Relaxed structures from a DFT study of a Si dangling bond (backed by two N and one O) near the interface of Si2N2O on Si(001)

They can include metastable forms and reference structures, such as a clean host or a free molecule. Learned potentials proposed many of the starting structures, and made any amorphous part.

A reaction's end (H10N51O25Si161, net moment 1 μB), relaxed in r2SCAN:
247
Lattice="11.5491 0 0 0 11.5491 0 -0.0578 0.2343 28.0609" pbc="T T T"
O 7.326 7.492 0.092
N 11.272 0.28 0.16
N 3.523 3.527 0.332
Si 9.484 3.904 0.736
Si 6.527 11.54 0.688
Si 1.417 0.178 0.753
Si 5.12 3.79 0.944
Si 5.878 7.688 0.88
Si 9.687 0.131 1.005
Si 1.371 7.711 1.027
Si 10.488 7.799 1.014
Si 2.056 3.999 1.192
Si 5.788 1.859 2.102
Si 9.62 5.864 2.085
Si 5.942 9.693 2.107
Si 5.586 5.768 2.203
Si 1.871 9.778 2.172
Si 1.649 1.972 2.341
Si 9.509 2.076 2.277
Si 9.748 9.685 2.251
Si 1.899 5.926 2.431
Si 7.643 5.84 3.449
Si 3.9 9.746 3.427
Si 3.769 1.915 3.464
Si 7.598 2.007 3.595
Si 11.441 5.78 3.637
Si 7.778 9.63 3.569
Si 11.376 2.04 3.725
Si 3.826 5.925 3.718
Si 0.044 9.729 3.678
Si 7.684 0.045 4.913
Si 3.825 0.059 4.895
Si 3.823 3.865 4.873
Si 7.654 3.953 4.9
Si 7.675 7.719 4.926
Si 11.495 0.09 5.028
Si 11.503 7.755 4.969
Si 3.866 7.889 4.952
Si 11.467 3.931 5.056
Si 1.917 0.075 6.301
Si 5.75 0.065 6.266
Si 9.561 0.055 6.343
Si 1.919 3.898 6.278
Si 5.731 3.936 6.257
Si 9.528 3.934 6.34
Si 9.579 7.75 6.332
Si 1.914 7.785 6.293
Si 5.768 7.796 6.323
Si 5.758 2.01 7.617
Si 1.93 5.825 7.623
Si 5.731 5.835 7.648
Si 1.915 1.999 7.656
Si 9.568 1.999 7.674
Si 9.572 5.833 7.701
Si 1.895 9.704 7.661
Si 5.755 9.725 7.67
Si 9.565 9.684 7.693
Si 3.843 2.023 8.997
Si 7.649 2.005 9.025
Si 11.523 2.002 8.999
Si 0 5.801 8.99
Si 3.816 5.815 9.022
Si 7.641 5.823 9.04
Si 3.825 9.715 9.026
Si 11.524 9.694 9.023
Si 7.65 9.72 9.061
Si 0 7.725 10.326
Si 3.823 7.754 10.337
Si -0.018 0.094 10.366
Si 3.835 0.125 10.368
Si 7.655 0.115 10.414
Si -0.009 3.899 10.403
Si 3.815 3.901 10.422
Si 7.658 3.897 10.426
Si 7.641 7.76 10.364
Si 9.611 7.726 11.64
Si 9.613 0.101 11.724
Si 1.913 0.165 11.721
Si 5.718 7.72 11.711
Si 1.915 7.757 11.695
Si 5.725 0.125 11.773
Si 1.893 3.895 11.814
Si 5.73 3.875 11.796
Si 9.611 3.888 11.765
Si 9.624 9.653 12.948
Si 1.908 9.742 12.951
Si 5.695 9.673 12.987
Si 5.748 5.81 13.116
Si 1.926 5.867 13.112
Si 9.578 5.854 13.059
Si 9.658 1.974 13.173
Si 1.892 1.994 13.259
Si 5.721 2.004 13.254
Si 7.667 9.539 14.207
Si 3.774 9.696 14.341
Si 0.004 9.822 14.275
Si 11.499 5.98 14.387
Si 7.737 1.928 14.523
Si 3.854 5.796 14.511
Si 7.68 5.769 14.469
Si 3.794 1.983 14.707
Si 11.517 2.031 14.685
Si 7.663 11.364 15.597
Si 7.605 7.741 15.728
Si 3.787 7.799 15.717
Si -0.012 7.989 15.655
Si 0.006 4.17 15.84
Si 7.831 3.875 15.893
Si 3.805 11.446 15.909
Si 11.446 11.492 15.935
Si 3.818 3.995 16.083
Si 9.57 8.211 16.893
Si 5.849 10.683 16.893
Si 1.862 7.86 17.065
Si 5.659 8.169 17.055
Si 5.911 3.654 17.211
Si 1.835 11.107 17.243
Si 9.379 11.112 17.155
Si 9.744 4.403 17.31
Si 1.806 4.616 17.303
O 9.299 0.996 18.006
N 1.682 6.281 18.008
N 1.908 9.451 17.974
N 9.122 9.58 18.049
N 6.096 2.186 18.27
H 10.082 3.346 18.289
Si 9.763 6.565 18.442
O 5.327 7.25 18.43
O 1.511 3.483 18.489
N 1.93 0.628 18.629
N 6.35 4.678 18.611
Si 6.152 0.489 18.718
N 8.261 7.144 19.085
Si 1.745 2.185 19.411
Si 5.522 5.946 19.389
Si 8.863 1.446 19.483
Si 6.671 3.255 19.5
Si 8.321 8.84 19.456
Si 1.097 6.529 19.638
N 11.013 7.029 19.645
N 4.85 11.195 19.616
Si 3.306 0.313 19.739
Si 1.632 9.464 19.664
N 7.496 0.484 19.88
N 4.12 5.086 19.942
H 7.929 6.665 19.916
O 6.852 9.399 19.927
N 3.385 2.02 19.975
N 8.27 3.009 19.979
O 0.059 9.65 20.021
N 2.095 7.899 20.276
O 10.135 1.143 20.449
Si 4.141 3.376 20.654
N 1.331 5.282 20.746
Si 10.845 8.386 20.711
Si 5.545 10.015 20.726
N 2.475 10.617 20.662
O 5.736 3.115 20.846
O 6.275 6.419 20.822
N 0.835 2.454 20.948
N 9.23 8.766 20.941
Si 2.996 5.422 21.155
N 4.773 8.565 21.343
Si 7.502 0.338 21.59
Si 10.876 2.024 21.591
Si 3.139 8.084 21.644
Si 8.466 3.253 21.689
O 10.082 3.453 21.817
Si 1.342 3.888 21.778
N 3.066 3.865 21.863
N 6.037 11.129 21.997
H 7.742 4.433 22.138
Si 5.931 7.435 22.061
O -0.007 8.217 22.186
Si 2.443 10.704 22.348
N 8.722 10.97 22.323
N 3.09 6.557 22.399
N 8.062 1.763 22.502
Si 8.674 9.29 22.463
N 7.165 8.462 22.727
O 3.619 11.692 22.733
N 2.703 9.137 22.92
Si 5.139 0.335 23.214
N 10.819 1.33 23.195
O 1.183 11.189 23.205
Si 9.151 0.691 23.408
N 5.151 2.054 23.355
H 6.042 2.534 23.401
N 0.813 4.282 23.439
N 5.377 6.4 23.448
H 6.81 8.733 23.644
Si 11.06 8.105 23.727
Si 3.768 5.957 23.868
O 7.933 6.074 23.855
N 10.527 6.518 23.934
N 9.696 9.124 23.912
Si 0.848 1.04 23.953
N 2.211 2.126 23.966
Si 3.889 2.635 24.306
Si 11.305 5.114 24.42
N 3.481 4.369 24.457
Si 2.472 8.667 24.474
Si 6.515 5.971 24.606
Si 1.88 3.678 24.666
Si 9.196 5.957 24.815
N 0.833 8.276 24.849
N 5.402 11.405 24.821
N 8.492 11.565 24.894
N 9.863 4.371 25.003
N 3.084 7.065 25.148
H 5.405 10.441 25.119
O 6.529 4.475 25.214
Si 9.177 10.042 25.278
O 0.604 0.705 25.524
O 3.362 9.392 25.678
O 6.409 7.124 25.76
N 0.626 5.561 25.906
Si 1.362 7.032 25.948
N 4.149 2.153 25.97
Si 5.413 1.016 26.084
N 6.855 1.982 26.135
O 8.046 9.2 26.101
N 9.772 1.759 26.245
O 8.895 6.701 26.229
O 10.406 10.502 26.249
N 1.644 3.297 26.331
Si 8.237 0.997 26.36
Si 9.746 3.449 26.437
H 1.773 11.104 26.457
Si 10.925 0.508 26.553
Si 6.87 3.645 26.603
Si 7.675 7.714 26.604
Si 3.52 8.04 26.662
Si 2.998 2.586 27.174
Si 0.78 4.423 27.304
H 1.196 9.811 27.293
N 8.365 3.898 27.353
N 2.011 7.646 27.414
N 1.762 10.649 27.365
H 2.723 10.386 27.538
O 5.432 11.677 27.455
O 5.797 4.285 27.582
H 10.073 8.172 27.642
N 10.771 3.963 27.691
O 4.721 8.12 27.675
O 2.539 1.235 27.924
N 8.131 0.323 27.994

A reaction's end (H10N51O25Si161, net moment 1 μB), relaxed in r2SCAN:
247
Lattice="11.5491 0 0 0 11.5491 0 -0.0578 0.2343 28.0609" pbc="T T T"
O 7.397 7.473 0.113
N 11.293 0.265 0.172
N 3.494 3.325 0.345
Si 9.485 3.91 0.741
Si 6.526 11.465 0.69
Si 1.35 0.362 0.91
Si 5.099 3.68 0.931
Si 5.946 7.566 0.918
Si 1.413 7.789 0.898
Si 9.668 0.097 1.009
Si 10.52 7.804 0.975
Si 2.076 4.026 1.146
Si 1.902 9.828 2.038
Si 5.809 1.79 2.104
Si 9.656 5.871 2.075
Si 5.957 9.617 2.093
Si 5.638 5.66 2.224
Si 9.758 9.658 2.243
Si 9.51 2.064 2.261
Si 1.672 2.1 2.425
Si 1.955 5.995 2.352
Si 3.905 9.755 3.374
Si 3.81 1.921 3.489
Si 7.687 5.799 3.462
Si 7.614 1.982 3.598
Si 11.503 5.787 3.589
Si 7.788 9.607 3.563
Si 0.092 9.749 3.613
Si 11.353 2.039 3.741
Si 3.852 5.924 3.692
Si 3.836 0.042 4.885
Si 3.838 3.88 4.879
Si 7.686 3.928 4.91
Si 7.691 7.698 4.92
Si -0.004 7.767 4.922
Si 3.877 7.895 4.917
Si 7.699 11.569 4.91
Si 11.516 0.075 5.014
Si 11.487 3.951 5.041
Si 1.932 0.068 6.295
Si 5.762 0.057 6.26
Si 1.931 3.893 6.275
Si 5.752 3.937 6.255
Si 9.557 3.93 6.341
Si 1.935 7.783 6.274
Si 5.776 7.801 6.304
Si 9.614 7.75 6.299
Si 9.581 11.591 6.333
Si 5.767 2.006 7.609
Si 1.94 5.826 7.612
Si 5.741 5.841 7.638
Si 1.927 1.993 7.652
Si 9.592 1.989 7.666
Si 9.593 5.839 7.687
Si 1.908 9.696 7.653
Si 5.766 9.72 7.664
Si 9.582 9.673 7.681
Si -0.012 1.995 9
Si 3.854 2.021 8.993
Si 7.664 2.004 9.013
Si 0.013 5.801 8.984
Si 3.825 5.815 9.013
Si 7.655 5.831 9.026
Si -0.013 9.688 9.017
Si 3.835 9.712 9.022
Si 7.665 9.717 9.052
Si 0.007 7.722 10.324
Si 3.828 7.751 10.332
Si -0.01 0.088 10.366
Si 3.842 0.123 10.366
Si 7.666 0.114 10.406
Si -0.001 3.897 10.398
Si 3.821 3.902 10.417
Si 7.668 3.901 10.414
Si 7.649 7.761 10.359
Si 9.617 7.726 11.638
Si 9.619 0.102 11.725
Si 1.919 0.163 11.722
Si 5.724 7.718 11.706
Si 1.919 7.757 11.693
Si 5.734 0.125 11.768
Si 1.898 3.897 11.812
Si 5.739 3.878 11.789
Si 9.617 3.89 11.763
Si 9.626 9.653 12.947
Si 1.908 9.741 12.951
Si 5.697 9.671 12.981
Si 5.752 5.81 13.115
Si 1.925 5.869 13.112
Si 9.58 5.856 13.06
Si 9.661 1.978 13.176
Si 1.891 1.995 13.258
Si 5.725 2.007 13.251
Si 7.667 9.533 14.202
Si 3.775 9.695 14.337
Si 0.003 9.824 14.279
Si 11.499 5.988 14.392
Si 7.737 1.933 14.527
Si 3.853 5.801 14.507
Si 7.682 5.769 14.473
Si -0.029 2.037 14.692
Si 3.792 1.985 14.704
Si 7.656 11.36 15.587
Si 7.604 7.742 15.734
Si 3.783 7.802 15.719
Si -0.013 7.996 15.667
Si 0.004 4.184 15.85
Si 7.825 3.879 15.905
Si 3.796 11.445 15.904
Si 11.438 11.492 15.94
Si 3.805 4.002 16.078
Si 9.565 8.216 16.905
Si 5.841 10.684 16.885
Si 1.863 7.872 17.08
Si 5.655 8.174 17.06
Si 5.889 3.666 17.21
Si 1.828 11.108 17.249
Si 9.362 11.111 17.154
Si 9.743 4.411 17.324
Si 1.803 4.646 17.318
O 9.259 1.01 17.979
N 1.695 6.306 18.034
N 1.915 9.454 17.992
N 9.109 9.585 18.059
N 6.064 2.188 18.263
H 10.085 3.35 18.299
O 5.322 7.274 18.444
O 1.501 3.518 18.503
Si 9.774 6.576 18.459
N 1.927 0.658 18.609
N 6.297 4.689 18.617
Si 6.135 0.487 18.71
N 8.267 7.144 19.1
Si 1.73 2.207 19.409
Si 5.503 5.974 19.416
Si 8.825 1.462 19.457
Si 6.623 3.262 19.496
Si 8.313 8.839 19.474
N 4.84 11.195 19.611
Si 3.304 0.341 19.718
Si 1.115 6.56 19.672
N 11.025 7.052 19.65
Si 1.648 9.466 19.688
N 7.481 0.475 19.864
H 7.929 6.663 19.928
O 6.831 9.38 19.936
N 3.368 2.045 19.973
N 8.223 3.015 19.96
N 4.103 5.137 19.997
O 0.07 9.665 20.03
N 2.11 7.92 20.345
O 10.108 1.17 20.409
N 2.476 10.657 20.643
Si 4.11 3.412 20.656
Si 10.854 8.403 20.724
Si 5.517 9.992 20.73
O 5.701 3.123 20.846
N 1.324 5.324 20.789
O 6.277 6.449 20.836
N 0.802 2.486 20.938
N 9.235 8.775 20.953
Si 2.988 5.466 21.234
N 4.747 8.566 21.411
Si 10.823 2.077 21.543
Si 7.487 0.324 21.572
Si 8.412 3.264 21.671
O 10.027 3.498 21.773
Si 1.322 3.912 21.782
Si 3.106 8.107 21.782
N 3.037 3.871 21.864
N 6.026 11.108 21.985
H 7.675 4.431 22.131
Si 5.923 7.434 22.103
O 0.012 8.232 22.19
Si 2.415 10.767 22.314
N 8.704 10.967 22.33
N 8.023 1.763 22.475
N 3.06 6.569 22.519
Si 8.693 9.283 22.487
N 7.178 8.46 22.757
O 3.6 11.73 22.752
N 2.674 9.248 22.987
N 10.74 1.396 23.147
O 1.107 11.275 23.098
Si 5.143 0.306 23.203
Si 9.11 0.708 23.392
N 5.168 2.011 23.36
H 6.041 2.519 23.417
N 0.809 4.28 23.457
N 5.382 6.375 23.472
H 6.808 8.759 23.66
Si 11.146 8.107 23.751
Si 0.751 1.114 23.856
N 2.168 2.093 23.941
O 7.956 6.075 23.855
N 10.565 6.534 23.947
N 9.76 9.143 23.925
Si 3.782 5.904 23.971
Si 3.864 2.56 24.267
N 3.514 4.246 24.395
Si 11.324 5.125 24.458
Si 1.897 3.652 24.648
Si 6.539 5.968 24.611
Si 2.445 9.148 24.639
Si 9.222 5.976 24.81
N 0.976 8.234 24.84
N 5.371 11.353 24.822
N 8.494 11.573 24.898
N 9.864 4.377 25.006
H 5.494 10.389 25.099
O 6.553 4.467 25.216
Si 9.199 10.048 25.282
H 3.207 11.259 25.313
O 0.455 0.81 25.44
N 3.168 6.577 25.45
O 3.853 8.919 25.517
N 2.376 10.708 25.563
H 1.561 11.336 25.562
O 6.447 7.105 25.782
N 4.076 2.017 25.942
N 0.579 5.589 25.949
Si 1.513 6.969 25.917
Si 5.413 0.979 26.085
N 6.832 1.97 26.148
O 8.062 9.201 26.097
O 8.934 6.712 26.227
N 9.729 1.776 26.305
N 1.627 3.282 26.314
O 10.408 10.526 26.275
Si 8.217 0.989 26.371
Si 9.726 3.471 26.445
H 2.541 10.465 26.539
Si 10.893 0.535 26.572
Si 6.859 3.643 26.607
Si 3.672 7.725 26.637
Si 7.711 7.71 26.614
Si 2.922 2.456 27.139
Si 0.77 4.426 27.277
N 8.345 3.922 27.368
N 2.07 7.744 27.358
O 5.432 11.64 27.454
O 5.734 4.233 27.558
H 10.05 8.192 27.625
O 2.343 1.027 27.749
N 10.769 3.952 27.7
O 4.758 7.83 27.78
N 8.121 0.285 27.993

A reaction's end (H10N51O25Si161, net moment 1 μB), relaxed in HSE06:
247
Lattice="11.5491 0 0 0 11.5491 0 -0.0578 0.2343 28.0609" pbc="T T T"
O 7.381 7.48 0.092
N 11.293 0.268 0.166
N 3.497 3.304 0.371
Si 6.533 11.475 0.687
Si 9.491 3.908 0.755
Si 1.353 0.35 0.902
Si 5.936 7.577 0.901
Si 1.396 7.763 0.904
Si 9.669 0.101 0.997
Si 5.097 3.668 0.959
Si 10.508 7.796 0.999
Si 2.08 4.006 1.156
Si 1.892 9.814 2.037
Si 5.816 1.783 2.127
Si 9.651 5.865 2.095
Si 5.958 9.624 2.089
Si 5.63 5.669 2.221
Si 9.756 9.666 2.247
Si 9.513 2.058 2.266
Si 1.676 2.082 2.429
Si 1.951 5.979 2.358
Si 3.902 9.754 3.369
Si 3.812 1.913 3.497
Si 7.677 5.802 3.467
Si 7.621 1.982 3.611
Si 11.501 5.783 3.597
Si 7.785 9.61 3.564
Si 0.089 9.744 3.615
Si 11.355 2.032 3.745
Si 3.85 5.926 3.696
Si 3.838 3.878 4.878
Si 7.684 3.931 4.916
Si 7.689 7.701 4.922
Si -0.007 7.764 4.925
Si 3.873 7.899 4.918
Si 3.834 11.584 4.89
Si 7.7 11.568 4.916
Si 11.516 0.07 5.018
Si 11.489 3.945 5.045
Si 1.931 0.066 6.299
Si 5.761 0.055 6.262
Si 1.934 3.892 6.277
Si 5.75 3.936 6.258
Si 9.558 3.932 6.344
Si 1.933 7.785 6.276
Si 5.774 7.802 6.305
Si 9.611 7.75 6.302
Si 9.581 11.589 6.338
Si 5.765 2.006 7.61
Si 1.94 5.827 7.612
Si 5.74 5.842 7.638
Si 1.927 1.992 7.653
Si 9.591 1.989 7.667
Si 9.593 5.84 7.69
Si 1.906 9.696 7.657
Si 5.765 9.72 7.667
Si 9.582 9.671 7.685
Si -0.012 1.997 9
Si 3.853 2.022 8.994
Si 7.664 2.005 9.014
Si 0.014 5.802 8.985
Si 3.825 5.816 9.014
Si 7.654 5.831 9.027
Si -0.014 9.689 9.021
Si 3.834 9.714 9.022
Si 7.664 9.718 9.054
Si 0.008 7.723 10.326
Si 3.827 7.753 10.331
Si -0.011 0.09 10.366
Si 3.841 0.125 10.366
Si 7.666 0.116 10.407
Si -0.001 3.899 10.399
Si 3.819 3.903 10.417
Si 7.667 3.901 10.415
Si 7.649 7.762 10.36
Si 9.617 7.728 11.639
Si 9.619 0.104 11.726
Si 1.919 0.166 11.721
Si 5.722 7.724 11.704
Si 1.92 7.759 11.693
Si 5.732 0.129 11.767
Si 1.897 3.899 11.813
Si 5.737 3.881 11.788
Si 9.617 3.892 11.763
Si 1.91 9.743 12.95
Si 9.629 9.655 12.949
Si 5.695 9.677 12.98
Si 5.749 5.817 13.109
Si 1.925 5.872 13.112
Si 9.581 5.859 13.059
Si 5.723 2.01 13.249
Si 9.662 1.98 13.176
Si 1.891 1.996 13.258
Si 7.666 9.542 14.198
Si 3.775 9.699 14.337
Si 0.006 9.828 14.279
Si 11.5 5.994 14.392
Si 7.736 1.938 14.522
Si 3.854 5.805 14.505
Si 7.678 5.777 14.464
Si -0.028 2.038 14.692
Si 3.791 1.986 14.702
Si 7.653 11.365 15.587
Si 3.78 7.807 15.719
Si 7.601 7.752 15.724
Si -0.012 8.003 15.669
Si 0.006 4.187 15.846
Si 7.818 3.888 15.894
Si 3.796 11.444 15.906
Si 11.443 11.492 15.944
Si 3.808 4.004 16.072
Si 9.558 8.228 16.897
Si 5.841 10.684 16.889
Si 1.864 7.875 17.087
Si 5.656 8.175 17.052
Si 9.363 11.115 17.15
Si 5.893 3.661 17.215
Si 9.734 4.423 17.303
Si 1.808 4.646 17.315
Si 1.835 11.106 17.261
O 9.267 1.003 17.986
N 1.701 6.307 18.032
N 1.919 9.456 18.002
N 9.108 9.59 18.048
N 6.072 2.188 18.266
H 10.053 3.363 18.283
Si 9.771 6.584 18.441
O 5.332 7.26 18.425
O 1.514 3.505 18.488
N 1.941 0.65 18.625
N 6.305 4.682 18.618
Si 6.138 0.489 18.718
N 8.268 7.154 19.086
Si 1.745 2.208 19.411
Si 5.509 5.97 19.408
Si 8.833 1.457 19.462
Si 6.634 3.257 19.499
Si 8.311 8.847 19.461
N 11.026 7.047 19.628
N 4.843 11.199 19.618
Si 3.308 0.34 19.739
Si 1.117 6.558 19.668
Si 1.651 9.471 19.698
N 7.484 0.48 19.87
H 7.923 6.673 19.909
O 6.833 9.393 19.928
N 3.377 2.047 19.978
N 8.236 3.012 19.959
N 4.111 5.13 19.987
O 0.074 9.661 20.034
N 2.111 7.921 20.343
O 10.118 1.17 20.411
Si 4.122 3.416 20.654
Si 10.849 8.394 20.7
Si 5.531 10.009 20.739
N 2.477 10.655 20.67
O 5.711 3.126 20.846
N 1.335 5.319 20.781
O 6.271 6.459 20.825
N 0.817 2.486 20.933
N 9.235 8.78 20.935
Si 2.995 5.469 21.219
N 4.751 8.585 21.414
Si 10.844 2.066 21.546
Si 7.5 0.329 21.578
Si 8.434 3.255 21.666
O 10.047 3.485 21.774
Si 1.338 3.906 21.783
Si 3.111 8.118 21.773
N 3.054 3.883 21.866
N 6.037 11.123 21.992
H 7.7 4.423 22.128
Si 5.925 7.443 22.093
O -0.009 8.187 22.164
Si 2.433 10.769 22.347
N 8.716 10.967 22.33
N 8.05 1.759 22.475
N 3.081 6.576 22.494
Si 8.698 9.284 22.471
N 7.182 8.468 22.739
O 3.624 11.727 22.758
N 2.669 9.238 23.003
N 10.777 1.376 23.143
Si 5.158 0.316 23.224
O 1.152 11.272 23.176
Si 9.142 0.708 23.385
N 5.181 2.024 23.381
H 6.052 2.532 23.418
N 0.811 4.269 23.451
N 5.389 6.393 23.466
H 6.792 8.806 23.618
Si 11.117 8.046 23.714
O 7.943 6.056 23.848
Si 0.792 1.131 23.896
N 2.196 2.128 23.938
Si 3.793 5.926 23.949
N 10.532 6.486 23.927
N 9.768 9.127 23.906
Si 3.873 2.581 24.282
N 3.517 4.284 24.415
Si 11.31 5.095 24.444
Si 6.536 6 24.619
Si 2.384 9.078 24.637
Si 1.905 3.678 24.663
Si 9.202 5.947 24.807
N 0.947 8.106 24.772
N 5.428 11.363 24.825
N 8.528 11.581 24.894
N 9.855 4.361 25.016
H 5.345 10.403 25.125
O 6.545 4.52 25.268
Si 9.237 10.059 25.26
N 3.189 6.687 25.394
O 0.487 0.924 25.474
O 3.766 9.076 25.582
H 0.772 10.516 25.631
O 6.463 7.182 25.744
N 1.76 10.346 25.775
N 0.62 5.528 25.919
Si 1.517 6.925 25.89
H 2.256 11.222 25.921
N 4.089 2.038 25.952
Si 5.415 0.985 26.078
N 6.838 1.983 26.146
O 8.149 9.215 26.128
O 8.922 6.698 26.217
O 10.486 10.567 26.202
N 9.714 1.792 26.319
N 1.655 3.274 26.329
Si 8.214 0.991 26.366
Si 9.717 3.481 26.463
Si 10.909 0.6 26.564
Si 6.86 3.649 26.627
Si 7.731 7.732 26.604
Si 3.65 7.808 26.631
H 1.817 9.825 26.656
Si 2.936 2.445 27.151
Si 0.78 4.398 27.282
N 2.035 7.738 27.337
N 8.346 3.931 27.392
O 5.439 11.668 27.462
O 5.742 4.212 27.596
H 10.045 8.17 27.645
O 2.354 1.01 27.748
N 10.77 3.96 27.706
O 4.739 7.858 27.769
N 8.126 0.284 27.987
